Relaxed structures from a DFT study of interstitial Cl in Si (Fd-3m)

They can include metastable forms, forms that only their symmetry keeps from distorting, and reference structures, such as a clean host or a free molecule. Many lattices were held, and may come from another functional. Learned potentials proposed many of the starting structures, and made any amorphous part.

A supercell with the defect (1 Cl and 64 Si atoms, charge +1), relaxed in r2SCAN:
65
Lattice="10.8884 0 0 0 0 10.8885 0 -10.8885 0" pbc="T T T"
Si 0.638 -10.191 0.724
Si 6.186 -10.133 0.734
Si 8.844 -7.472 0.669
Si 3.377 -7.45 0.703
Si 6.09 -4.78 0.7
Si 0.703 -4.738 0.656
Si 8.858 -2.025 0.683
Si 3.302 -2.018 0.83
Si 7.477 -6.136 2.039
Si 10.224 -3.398 2.025
Si 4.733 -8.837 2.052
Si 10.172 -8.828 2.064
Si 2.026 -6.094 2.053
Si 4.763 -3.387 2.066
Si 1.965 -0.653 2.135
Si 7.486 -0.694 2.055
Si 3.396 -10.207 3.44
Si 8.83 -10.21 3.42
Si 0.679 -7.483 3.407
Si 6.124 -7.527 3.387
Si 3.388 -4.755 3.414
Si 8.872 -4.782 3.369
Si 0.656 -2.054 3.43
Si 6.132 -2.048 3.419
Si 4.74 -6.202 4.69
Si 7.529 -3.421 4.722
Si 10.234 -0.667 4.739
Si 7.463 -8.871 4.79
Si 2.04 -8.836 4.78
Si 10.214 -6.129 4.763
Si 2.044 -3.387 4.782
Si 4.771 -0.691 4.775
Si 6.192 -4.925 5.956
Si 8.94 -2.07 6.047
Si 0.697 -10.224 6.128
Si 3.41 -7.502 6.145
Si 8.861 -7.516 6.112
Si 0.698 -4.777 6.125
Si 3.435 -2.058 6.143
Si 6.118 -10.249 6.166
Si 4.837 -3.627 7.276
Si 7.637 -0.704 7.385
Si 4.755 -8.86 7.532
Si 10.22 -8.856 7.474
Si 7.507 -6.16 7.461
Si 2.065 -6.111 7.492
Si 10.243 -3.406 7.477
Si 2.058 -0.665 7.519
Si 6.578 -2.502 8.431
Si 8.871 -10.223 8.848
Si 6.124 -7.477 8.842
Si 0.609 -7.408 8.823
Si 3.449 -4.752 8.84
Si 8.854 -4.771 8.817
Si 3.192 -9.985 8.921
Si 0.688 -2.033 8.853
Cl 4.841 -1.359 8.921
Si 7.503 -8.829 10.173
Si 4.76 -6.133 10.209
Si 10.191 -6.083 10.204
Si 2.081 -3.361 10.199
Si 10.223 -0.675 10.216
Si 1.873 -8.686 10.277
Si 7.538 -3.475 10.272
Si 4.348 -0.221 10.661

A supercell with the defect (1 Cl and 64 Si atoms, charge +1), relaxed in HSE06:
65
Lattice="10.8884 0 0 0 0 10.8885 0 -10.8885 0" pbc="T T T"
Si 0.64 -10.191 0.723
Si 6.188 -10.133 0.735
Si 3.377 -7.452 0.702
Si 8.844 -7.472 0.67
Si 6.09 -4.782 0.7
Si 0.703 -4.739 0.656
Si 8.859 -2.026 0.683
Si 3.301 -2.02 0.828
Si 7.478 -6.136 2.04
Si 10.225 -3.399 2.025
Si 4.735 -8.837 2.051
Si 10.174 -8.828 2.064
Si 2.027 -6.095 2.053
Si 4.763 -3.388 2.066
Si 1.966 -0.654 2.134
Si 7.487 -0.694 2.056
Si 3.396 -10.208 3.438
Si 8.83 -10.21 3.421
Si 0.679 -7.484 3.408
Si 6.124 -7.527 3.386
Si 3.388 -4.755 3.414
Si 8.871 -4.782 3.371
Si 0.656 -2.054 3.43
Si 6.132 -2.049 3.419
Si 4.74 -6.203 4.689
Si 7.527 -3.42 4.724
Si 10.235 -0.667 4.739
Si 7.463 -8.87 4.79
Si 2.041 -8.836 4.78
Si 10.214 -6.128 4.763
Si 2.045 -3.387 4.782
Si 4.771 -0.691 4.773
Si 6.19 -4.926 5.956
Si 8.939 -2.069 6.048
Si 0.698 -10.225 6.13
Si 3.41 -7.502 6.145
Si 8.86 -7.515 6.113
Si 0.697 -4.777 6.126
Si 3.436 -2.058 6.145
Si 6.116 -10.249 6.165
Si 4.837 -3.626 7.277
Si 7.635 -0.703 7.385
Si 4.756 -8.859 7.531
Si 10.22 -8.856 7.474
Si 7.506 -6.158 7.461
Si 2.064 -6.111 7.492
Si 10.241 -3.405 7.477
Si 2.06 -0.666 7.521
Si 6.576 -2.502 8.43
Si 8.87 -10.223 8.848
Si 6.124 -7.477 8.842
Si 0.608 -7.408 8.823
Si 3.448 -4.753 8.84
Si 8.854 -4.771 8.818
Si 3.193 -9.985 8.921
Si 0.687 -2.033 8.853
Cl 4.836 -1.359 8.917
Si 7.504 -8.828 10.173
Si 4.76 -6.133 10.209
Si 10.191 -6.082 10.204
Si 2.08 -3.362 10.198
Si 10.223 -0.674 10.216
Si 1.873 -8.686 10.275
Si 7.539 -3.476 10.273
Si 4.348 -0.221 10.659

A supercell with the defect (1 Cl and 64 Si atoms, charge +1), relaxed in PBEsol:
65
Lattice="10.8884 0 0 0 0 10.8885 0 -10.8885 0" pbc="T T T"
Si 0.643 -10.196 0.726
Si 6.208 -10.139 0.719
Si 3.375 -7.456 0.701
Si 8.851 -7.467 0.67
Si 6.084 -4.794 0.711
Si 0.71 -4.738 0.651
Si 8.863 -2.025 0.688
Si 3.31 -2.024 0.831
Si 4.735 -8.854 2.035
Si 7.479 -6.142 2.046
Si 10.23 -3.403 2.023
Si 10.175 -8.83 2.064
Si 2.025 -6.096 2.053
Si 4.764 -3.393 2.073
Si 1.97 -0.656 2.136
Si 7.49 -0.696 2.06
Si 3.398 -10.208 3.439
Si 8.827 -10.206 3.424
Si 0.679 -7.484 3.408
Si 6.12 -7.539 3.381
Si 3.381 -4.753 3.418
Si 8.872 -4.78 3.371
Si 0.654 -2.057 3.43
Si 6.132 -2.049 3.422
Si 4.731 -6.211 4.681
Si 7.531 -3.415 4.727
Si 10.234 -0.664 4.736
Si 7.458 -8.871 4.795
Si 2.043 -8.834 4.78
Si 10.214 -6.128 4.764
Si 2.041 -3.382 4.789
Si 4.77 -0.693 4.775
Si 6.193 -4.933 5.942
Si 0.703 -10.229 6.126
Si 3.412 -7.505 6.15
Si 8.859 -7.513 6.112
Si 0.697 -4.779 6.128
Si 8.941 -2.065 6.052
Si 6.117 -10.254 6.17
Si 3.438 -2.058 6.15
Si 4.836 -3.632 7.273
Si 7.638 -0.698 7.394
Si 4.758 -8.864 7.533
Si 10.223 -8.858 7.467
Si 7.505 -6.154 7.46
Si 2.07 -6.108 7.494
Si 10.241 -3.404 7.48
Si 2.064 -0.667 7.522
Si 6.586 -2.512 8.429
Si 8.877 -10.218 8.85
Si 6.123 -7.473 8.839
Si 0.6 -7.399 8.814
Si 8.838 -4.755 8.818
Si 3.45 -4.747 8.842
Si 3.188 -9.979 8.918
Si 0.689 -2.031 8.853
Cl 4.811 -1.359 8.891
Si 7.513 -8.817 10.167
Si 4.756 -6.137 10.209
Si 10.186 -6.071 10.2
Si 2.085 -3.357 10.198
Si 10.225 -0.675 10.217
Si 1.859 -8.678 10.277
Si 7.523 -3.47 10.294
Si 4.345 -0.211 10.668

A supercell with the defect (1 Cl and 64 Si atoms, charge +1), relaxed in RPBE:
65
Lattice="10.8884 0 0 0 0 10.8885 0 -10.8885 0" pbc="T T T"
Si 0.64 -10.194 0.725
Si 6.2 -10.134 0.728
Si 3.377 -7.453 0.702
Si 8.847 -7.469 0.669
Si 6.086 -4.788 0.705
Si 0.706 -4.738 0.653
Si 8.861 -2.024 0.686
Si 3.304 -2.024 0.832
Si 4.734 -8.845 2.044
Si 7.477 -6.14 2.042
Si 10.226 -3.401 2.024
Si 10.173 -8.829 2.064
Si 2.025 -6.095 2.053
Si 4.763 -3.391 2.07
Si 1.966 -0.655 2.136
Si 7.488 -0.696 2.058
Si 3.397 -10.208 3.438
Si 8.829 -10.208 3.422
Si 0.679 -7.484 3.407
Si 6.123 -7.533 3.384
Si 3.384 -4.754 3.415
Si 8.872 -4.782 3.37
Si 0.655 -2.057 3.431
Si 6.132 -2.048 3.42
Si 4.734 -6.208 4.685
Si 7.53 -3.417 4.724
Si 10.235 -0.664 4.737
Si 7.46 -8.871 4.792
Si 2.041 -8.835 4.779
Si 10.214 -6.128 4.764
Si 2.043 -3.386 4.786
Si 4.77 -0.692 4.775
Si 6.193 -4.929 5.947
Si 8.941 -2.067 6.048
Si 0.701 -10.226 6.128
Si 3.41 -7.503 6.147
Si 8.86 -7.514 6.112
Si 0.696 -4.778 6.127
Si 3.436 -2.058 6.147
Si 6.117 -10.25 6.166
Si 4.836 -3.63 7.275
Si 7.639 -0.698 7.387
Si 4.756 -8.861 7.531
Si 10.222 -8.857 7.471
Si 7.506 -6.156 7.461
Si 2.067 -6.11 7.492
Si 10.241 -3.405 7.479
Si 2.061 -0.666 7.52
Si 6.596 -2.516 8.423
Si 8.874 -10.22 8.848
Si 6.123 -7.475 8.84
Si 0.605 -7.404 8.818
Si 8.846 -4.763 8.818
Si 3.449 -4.75 8.84
Si 3.19 -9.981 8.918
Si 0.688 -2.032 8.852
Cl 4.831 -1.359 8.91
Si 7.508 -8.823 10.169
Si 4.757 -6.135 10.208
Si 10.189 -6.077 10.203
Si 2.082 -3.361 10.198
Si 10.224 -0.676 10.216
Si 1.866 -8.682 10.278
Si 7.532 -3.474 10.287
Si 4.339 -0.206 10.677
